Relaxed crystal structures

SnV4O12 (R-3), relaxed in r2SCAN:
{"group": "R-3", "cell": {"a": 9.039, "c": 22.762}, "sites": [["Sn", "6c", 0, 0, 0.1389], ["V", "6c", 0, 0, 0.367], ["V", "18f", 0.0042, 0.2799, 0.252], ["O", "18f", 0.0018, 0.8329, 0.6894], ["O", "18f", 0.0056, 0.8352, 0.4049], ["O", "18f", 0.054, 0.2052, 0.1917], ["O", "18f", 0.0594, 0.2076, 0.9117]]}

SnV4O12 (P-1), relaxed in r2SCAN:
{"group": "P-1", "cell": {"a": 4.988, "b": 7.005, "c": 6.767, "alpha": 87.72, "beta": 110.36, "gamma": 69.38}, "sites": [["Sn", "1a", 0, 0, 0], ["V", "2i", 0.606, 0.0979, 0.3456], ["V", "2i", 0.6537, 0.5912, 0.3673], ["O", "2i", 0.9289, 0.0152, 0.2824], ["O", "2i", 0.9578, 0.5234, 0.3064], ["O", "2i", 0.3117, 0.1437, 0.1128], ["O", "2i", 0.347, 0.7173, 0.131], ["O", "2i", 0.5986, 0.3491, 0.4156], ["O", "2i", 0.6399, 0.8463, 0.4602]]}

Sn5V6O24 (R3), relaxed in r2SCAN:
{"group": "R3", "cell": {"a": 8.986, "c": 24.092}, "sites": [["Sn", "3a", 0, 0, 0.0198], ["Sn", "3a", 0, 0, 0.1499], ["Sn", "3a", 0, 0, 0.8602], ["Sn", "3a", 0, 0, 0.3553], ["Sn", "3a", 0, 0, 0.6478], ["V", "9b", -0.0006, 0.2846, 0.2534], ["V", "9b", 1.0014, 0.7177, 0.7517], ["O", "9b", 0.0137, 0.1962, 0.1924], ["O", "9b", 0.9958, 0.8107, 0.8118], ["O", "9b", -0.019, 0.1684, 0.9125], ["O", "9b", 1.0106, 0.838, 0.0886], ["O", "9b", 0.9259, 0.1376, 0.3061], ["O", "9b", 0.0691, 0.8617, 0.6994], ["O", "9b", 0.0711, 0.8593, 0.4042], ["O", "9b", 0.9235, 0.1374, 0.6021]]}

Sn3V4O16 (C2/m), relaxed in r2SCAN:
{"group": "I2/m", "cell": {"a": 8.609, "b": 5.833, "c": 12.387, "beta": 90.34}, "sites": [["Sn", "2a", 0, 0, 0], ["Sn", "4i", -0.0035, 0, 0.7335], ["V", "4i", 0.3724, 0, 0.6224], ["V", "4i", 0.6474, 0, 0.8737], ["O", "4i", 0.301, 0, 0.5048], ["O", "4i", 0.2311, 0, 0.7168], ["O", "8j", 0.4789, 0.2721, 0.6314], ["O", "4i", 0.7624, 0, 0.7647], ["O", "4i", 0.7673, 0, 0.9846], ["O", "8j", 0.5294, 0.237, 0.8683]]}

Sn3V4O16 (C2/m), relaxed in r2SCAN:
{"group": "C2/m", "cell": {"a": 8.517, "b": 5.891, "c": 12.257, "beta": 90.97}, "sites": [["Sn", "2a", 0, 0, 0], ["Sn", "4i", -0.0021, 0, 0.7226], ["V", "4i", 0.3495, 0, 0.6201], ["V", "4i", 0.6348, 0, 0.8724], ["O", "4i", 0.2536, 0, 0.5082], ["O", "4i", 0.2289, 0, 0.7353], ["O", "8j", 0.4741, 0.235, 0.6323], ["O", "4i", 0.7538, 0, 0.7692], ["O", "4i", 0.7555, 0, 0.9816], ["O", "8j", 0.522, 0.2617, 0.8767]]}

SnVO4 (C2/c), relaxed in r2SCAN:
{"group": "I2/a", "cell": {"a": 14.911, "b": 5.688, "c": 8.931, "beta": 96.03}, "sites": [["Sn", "4a", 0, 0, 0], ["Sn", "4e", 0.25, 0.1563, 0], ["V", "8f", 0.1077, 0.984, 0.379], ["O", "8f", 0.031, 0.9797, 0.2266], ["O", "8f", 0.2128, 0.0502, 0.339], ["O", "8f", 0.0891, 0.2204, 0.4981], ["O", "8f", 0.1052, 0.7179, 0.472]]}

Sn3V4O16 (P-1), relaxed in r2SCAN:
{"group": "P-1", "cell": {"a": 5.205, "b": 8.042, "c": 8.2, "alpha": 79.92, "beta": 104.08, "gamma": 76.22}, "sites": [["Sn", "1a", 0, 0, 0], ["Sn", "2i", -0.0053, 0.7417, 0.7299], ["V", "2i", 0.3618, 0.8021, 0.4345], ["V", "2i", 0.6387, 0.6959, 0.0383], ["O", "2i", 0.2897, 0.6445, 0.3597], ["O", "2i", 0.2314, 0.836, 0.603], ["O", "2i", 0.718, 0.76, 0.5088], ["O", "2i", 0.2029, 0.0024, 0.248], ["O", "2i", 0.7577, 0.6505, 0.8751], ["O", "2i", 0.7666, 0.8573, 0.0975], ["O", "2i", 0.2605, 0.7743, 0.9681], ["O", "2i", 0.754, 0.5103, 0.2018]]}

Sn5V6O24 (P1), relaxed in r2SCAN:
{"group": "P1", "cell": {"a": 9.437, "b": 9.464, "c": 9.406, "alpha": 58.65, "beta": 59.16, "gamma": 58.22}, "sites": [["Sn", "1a", 0.912, 0.632, 0.272], ["Sn", "1a", 0.1666, 0.149, 0.178], ["Sn", "1a", 0.8907, 0.8464, 0.887], ["Sn", "1a", 0.3914, 0.3446, 0.4043], ["Sn", "1a", 0.6664, 0.6525, 0.6846], ["V", "1a", 0.5709, 0.9685, 0.2849], ["V", "1a", 0.297, 0.5171, 0.988], ["V", "1a", 1.0056, 0.2421, 0.5721], ["V", "1a", 0.4782, 0.0307, 0.7964], ["V", "1a", 0.7736, 0.4692, 0.0894], ["V", "1a", 0.0559, 0.7489, 0.5086], ["O", "1a", 0.3872, 1.0246, 0.252], ["O", "1a", 0.2559, 0.3563, 1.0019], ["O", "1a", 1.0248, 0.2737, 0.365], ["O", "1a", 0.6679, -0.0344, 0.8311], ["O", "1a", 0.8191, 0.6263, 0.0936], ["O", "1a", 0.0332, 0.7188, 0.7134], ["O", "1a", 0.3037, 0.0426, 0.9861], ["O", "1a", 0.949, 0.2784, 0.104], ["O", "1a", 0.0844, 0.9434, 0.3607], ["O", "1a", 0.7668, 0.9224, 0.1095], ["O", "1a", 0.104, 0.7071, 0.9807], ["O", "1a", 0.9726, 0.0514, 0.7261], ["O", "1a", 0.5587, 0.1237, 0.3319], ["O", "1a", 0.322, 0.4572, 0.1797], ["O", "1a", 0.1961, 0.2395, 0.55], ["O", "1a", 0.4944, 0.8761, 0.7414], ["O", "1a", 0.7386, 0.5469, 0.899], ["O", "1a", 0.8656, 0.7524, 0.5213], ["O", "1a", 0.4526, 0.228, 0.6267], ["O", "1a", 0.5933, 0.4374, 0.2638], ["O", "1a", 0.2264, 0.576, 0.4474], ["O", "1a", 0.6145, 0.7618, 0.4495], ["O", "1a", 0.4756, 0.5505, 0.8101], ["O", "1a", 0.836, 0.4247, 0.6211]]}
